Relaxed surfaces of HfNb2C3 (Immm)

Miller indices refer to the conventional cell with roughly a = 3.2 Å, b = 4.5 Å, c = 9.6 Å. A slab's termination, or an adsorbate's site, needn't be the most stable one. Unless it was free, the lattice is the bulk crystal's, which may come from another functional.

A (103) slab (15 C, 5 Hf and 10 Nb atoms), relaxed in r2SCAN:
30
Lattice="4.5291 0 0 -2.2646 6.7949 0 0 0 24.0868" pbc="T T F"
C 0 2.272 7.488
C 2.265 4.544 7.52
C 0 6.752 7.502
Hf 2.265 2.263 7.552
Nb 0 4.52 7.672
Nb 2.265 6.771 7.683
C 2.265 2.278 9.748
C 0 4.51 9.75
Hf 2.265 0.018 9.829
Nb 0 2.255 9.811
Nb 2.265 4.502 9.818
C 2.265 6.783 9.759
Nb 0 0.005 11.985
C 0 2.254 12.032
Hf 0 4.525 12.043
C 2.265 4.525 12.043
C 2.265 0.002 12.055
Nb 2.265 2.251 12.102
Nb 2.265 0.001 14.276
Hf 0 2.238 14.258
C 2.265 2.268 14.328
C 0 4.541 14.337
Nb 2.265 4.549 14.269
C 2.265 6.773 14.339
Nb 2.265 2.28 16.404
Nb 0 4.531 16.415
Hf 2.265 6.788 16.535
C 0 2.298 16.585
C 2.265 4.506 16.567
C 0 6.779 16.598

A (010) slab (15 C, 5 Hf and 10 Nb atoms), relaxed in r2SCAN:
30
Lattice="3.2039 0 0 0 9.6071 0 0 0 24.0582" pbc="T T F"
Hf 0 0 7.543
C 1.602 1.647 7.493
C 1.602 4.804 7.484
C 1.602 7.96 7.493
Nb 0 3.22 7.669
Nb 0 6.387 7.669
C 0 0 9.718
C 0 3.183 9.744
C 0 6.424 9.744
Nb 1.602 1.562 9.813
Hf 1.602 4.804 9.813
Nb 1.602 8.045 9.813
Hf 0 0 12.029
C 1.602 1.614 12.029
Nb 0 3.219 12.029
C 1.602 4.804 12.029
Nb 0 6.388 12.029
C 1.602 7.993 12.029
Nb 1.602 1.562 14.246
Hf 1.602 4.804 14.246
Nb 1.602 8.045 14.246
C 0 0 14.341
C 0 3.183 14.314
C 0 6.424 14.314
Nb 0 3.22 16.389
Nb 0 6.387 16.389
Hf 0 0 16.515
C 1.602 1.647 16.565
C 1.602 4.804 16.574
C 1.602 7.96 16.565
